Relaxed surfaces of Y4GaTe3 (P63/mmc)

Miller indices refer to the conventional cell with roughly a = 4.2 Å, c = 29.5 Å. A slab's termination, or an adsorbate's site, needn't be the most stable one. Unless it was free, the lattice is the bulk crystal's, which may come from another functional.

A (10-10) slab (4 Ga, 12 Te and 16 Y atoms), relaxed in RPBE with the first 20 atoms held:
32
Lattice="4.2474 0 0 0 30.3768 0 0 0 23.8829" pbc="T T F"
Ga 2.124 0 10.102
Te 2.124 7.594 10.102
Ga 2.124 15.188 10.102
Te 2.124 22.783 10.102
Y 0 1.709 11.328
Y 0 5.673 11.328
Y 0 9.515 11.328
Y 0 13.48 11.328
Te 0 18.929 11.328
Te 0 26.637 11.328
Te 2.124 3.74 12.555
Te 2.124 11.448 12.555
Y 2.124 16.897 12.555
Y 2.124 20.862 12.555
Y 2.124 24.704 12.555
Y 2.124 28.668 12.555
Ga 0 0 13.781
Te 0 7.594 13.781
Ga 0 15.188 13.781
Te 0 22.783 13.781
Te 2.124 18.931 7.614
Te 2.124 26.634 7.614
Y 0 20.741 8.911
Y 0 24.824 8.911
Y 0 16.964 8.993
Y 0 28.601 8.993
Y 2.124 1.776 14.89
Y 2.124 13.413 14.89
Y 2.124 5.553 14.972
Y 2.124 9.635 14.972
Te 0 3.743 16.269
Te 0 11.445 16.269

A (10-10) slab (4 Ga, 12 Te and 16 Y atoms), relaxed in RPBE with the first 22 atoms held:
32
Lattice="4.2474 0 0 0 30.3768 0 0 0 23.8829" pbc="T T F"
Te 2.124 18.931 6.364
Te 2.124 26.634 6.364
Y 0 16.964 7.743
Y 0 20.741 7.661
Y 0 24.824 7.661
Y 0 28.601 7.743
Ga 2.124 0 8.852
Te 2.124 7.594 8.852
Ga 2.124 15.188 8.852
Te 2.124 22.783 8.852
Y 0 1.709 10.078
Y 0 5.673 10.078
Y 0 9.515 10.078
Y 0 13.48 10.078
Te 0 18.929 10.078
Te 0 26.637 10.078
Te 2.124 3.74 11.305
Te 2.124 11.448 11.305
Y 2.124 16.897 11.305
Y 2.124 20.862 11.305
Y 2.124 24.704 11.305
Y 2.124 28.668 11.305
Te 0 7.594 12.571
Ga 0 15.234 12.601
Te 0 22.783 12.621
Ga 0 30.331 12.601
Y 2.124 1.775 13.647
Y 2.124 13.413 13.647
Y 2.124 5.54 13.732
Y 2.124 9.648 13.732
Te 0 3.738 15.029
Te 0 11.45 15.029

A (10-10) slab with N added as an adsorbate (8 Ga, 1 N, 24 Te and 32 Y atoms), relaxed in RPBE with the first 44 atoms held:
65
Lattice="8.4949 0 0 0 30.3768 0 0 0 23.8829" pbc="T T F"
Te 2.124 18.931 6.364
Te 6.371 18.931 6.364
Te 2.124 26.634 6.364
Te 6.371 26.634 6.364
Y 0 16.964 7.743
Y 4.247 16.964 7.743
Y 0 20.741 7.661
Y 4.247 20.741 7.661
Y 0 24.824 7.661
Y 4.247 24.824 7.661
Y 0 28.601 7.743
Y 4.247 28.601 7.743
Ga 2.124 0 8.852
Ga 6.371 0 8.852
Te 2.124 7.594 8.852
Te 6.371 7.594 8.852
Ga 2.124 15.188 8.852
Ga 6.371 15.188 8.852
Te 2.124 22.783 8.852
Te 6.371 22.783 8.852
Y 0 1.709 10.078
Y 4.247 1.709 10.078
Y 0 5.673 10.078
Y 4.247 5.673 10.078
Y 0 9.515 10.078
Y 4.247 9.515 10.078
Y 0 13.48 10.078
Y 4.247 13.48 10.078
Te 0 18.929 10.078
Te 4.247 18.929 10.078
Te 0 26.637 10.078
Te 4.247 26.637 10.078
Te 2.124 3.74 11.305
Te 6.371 3.74 11.305
Te 2.124 11.448 11.305
Te 6.371 11.448 11.305
Y 2.124 16.897 11.305
Y 6.371 16.897 11.305
Y 2.124 20.862 11.305
Y 6.371 20.862 11.305
Y 2.124 24.704 11.305
Y 6.371 24.704 11.305
Y 2.124 28.668 11.305
Y 6.371 28.668 11.305
Te 0.001 7.615 12.562
Te 4.246 7.615 12.562
Ga 0 15.238 12.595
Ga 4.247 15.238 12.595
Te 0 22.783 12.622
Te 4.248 22.783 12.622
Ga 0.042 30.286 12.76
Ga 4.205 30.286 12.76
N 2.124 30.199 12.912
Y 2.124 13.423 13.642
Y 6.371 13.424 13.64
Y 6.371 1.823 13.684
Y 2.124 5.582 13.742
Y 6.371 5.571 13.726
Y 2.124 9.662 13.745
Y 6.371 9.664 13.742
Y 2.124 1.829 13.751
Te 0 11.468 15.03
Te 4.247 11.468 15.03
Te 4.268 3.834 15.086
Te 8.475 3.834 15.086

A (10-10) slab with N added as an adsorbate (8 Ga, 1 N, 24 Te and 32 Y atoms), relaxed in RPBE with the first 44 atoms held:
65
Lattice="8.4949 0 0 0 30.3768 0 0 0 23.8829" pbc="T T F"
Te 2.124 18.931 6.364
Te 6.371 18.931 6.364
Te 2.124 26.634 6.364
Te 6.371 26.634 6.364
Y 0 16.964 7.743
Y 4.247 16.964 7.743
Y 0 20.741 7.661
Y 4.247 20.741 7.661
Y 0 24.824 7.661
Y 4.247 24.824 7.661
Y 0 28.601 7.743
Y 4.247 28.601 7.743
Ga 2.124 0 8.852
Ga 6.371 0 8.852
Te 2.124 7.594 8.852
Te 6.371 7.594 8.852
Ga 2.124 15.188 8.852
Ga 6.371 15.188 8.852
Te 2.124 22.783 8.852
Te 6.371 22.783 8.852
Y 0 1.709 10.078
Y 4.247 1.709 10.078
Y 0 5.673 10.078
Y 4.247 5.673 10.078
Y 0 9.515 10.078
Y 4.247 9.515 10.078
Y 0 13.48 10.078
Y 4.247 13.48 10.078
Te 0 18.929 10.078
Te 4.247 18.929 10.078
Te 0 26.637 10.078
Te 4.247 26.637 10.078
Te 2.124 3.74 11.305
Te 6.371 3.74 11.305
Te 2.124 11.448 11.305
Te 6.371 11.448 11.305
Y 2.124 16.897 11.305
Y 6.371 16.897 11.305
Y 2.124 20.862 11.305
Y 6.371 20.862 11.305
Y 2.124 24.704 11.305
Y 6.371 24.704 11.305
Y 2.124 28.668 11.305
Y 6.371 28.668 11.305
Te 4.32 7.594 12.57
Te 8.417 7.594 12.57
Ga 0.013 15.243 12.574
Ga 4.233 15.243 12.574
Te 0 22.783 12.622
Te 4.247 22.783 12.622
Ga 0.013 30.323 12.574
Ga 4.233 30.323 12.574
Y 6.37 1.754 13.632
Y 6.37 13.435 13.631
Y 2.123 1.781 13.66
Y 2.123 13.408 13.66
Y 6.368 5.496 13.753
Y 6.369 9.691 13.753
Y 2.123 5.85 14.345
Y 2.123 9.337 14.346
Te 4.287 3.636 15.062
Te 8.453 3.637 15.061
Te 4.288 11.552 15.061
Te 8.452 11.551 15.06
N 2.122 7.594 15.344

A (10-10) slab with N added as an adsorbate (8 Ga, 1 N, 24 Te and 32 Y atoms), relaxed in RPBE with the first 44 atoms held:
65
Lattice="8.4949 0 0 0 30.3768 0 0 0 23.8829" pbc="T T F"
Te 2.124 18.931 6.364
Te 6.371 18.931 6.364
Te 2.124 26.634 6.364
Te 6.371 26.634 6.364
Y 0 16.964 7.743
Y 4.247 16.964 7.743
Y 0 20.741 7.661
Y 4.247 20.741 7.661
Y 0 24.824 7.661
Y 4.247 24.824 7.661
Y 0 28.601 7.743
Y 4.247 28.601 7.743
Ga 2.124 0 8.852
Ga 6.371 0 8.852
Te 2.124 7.594 8.852
Te 6.371 7.594 8.852
Ga 2.124 15.188 8.852
Ga 6.371 15.188 8.852
Te 2.124 22.783 8.852
Te 6.371 22.783 8.852
Y 0 1.709 10.078
Y 4.247 1.709 10.078
Y 0 5.673 10.078
Y 4.247 5.673 10.078
Y 0 9.515 10.078
Y 4.247 9.515 10.078
Y 0 13.48 10.078
Y 4.247 13.48 10.078
Te 0 18.929 10.078
Te 4.247 18.929 10.078
Te 0 26.637 10.078
Te 4.247 26.637 10.078
Te 2.124 3.74 11.305
Te 6.371 3.74 11.305
Te 2.124 11.448 11.305
Te 6.371 11.448 11.305
Y 2.124 16.897 11.305
Y 6.371 16.897 11.305
Y 2.124 20.862 11.305
Y 6.371 20.862 11.305
Y 2.124 24.704 11.305
Y 6.371 24.704 11.305
Y 2.124 28.668 11.305
Y 6.371 28.668 11.305
N 4.247 13.989 12.27
Ga 0 15.259 12.468
Te 0.004 7.597 12.578
Te 4.252 7.61 12.595
Te 0 22.782 12.623
Te 4.247 22.778 12.623
Ga 0 30.33 12.596
Ga 4.248 30.331 12.596
Ga 4.246 15.96 13.185
Y 2.43 13.567 13.45
Y 6.064 13.567 13.449
Y 2.125 1.769 13.643
Y 6.373 1.769 13.643
Y 2.132 5.539 13.735
Y 6.371 5.539 13.735
Y 2.099 9.7 13.758
Y 6.406 9.701 13.758
Te 0.006 11.545 14.931
Te 0.004 3.735 15.022
Te 4.251 3.731 15.025
Te 4.252 11.418 15.097
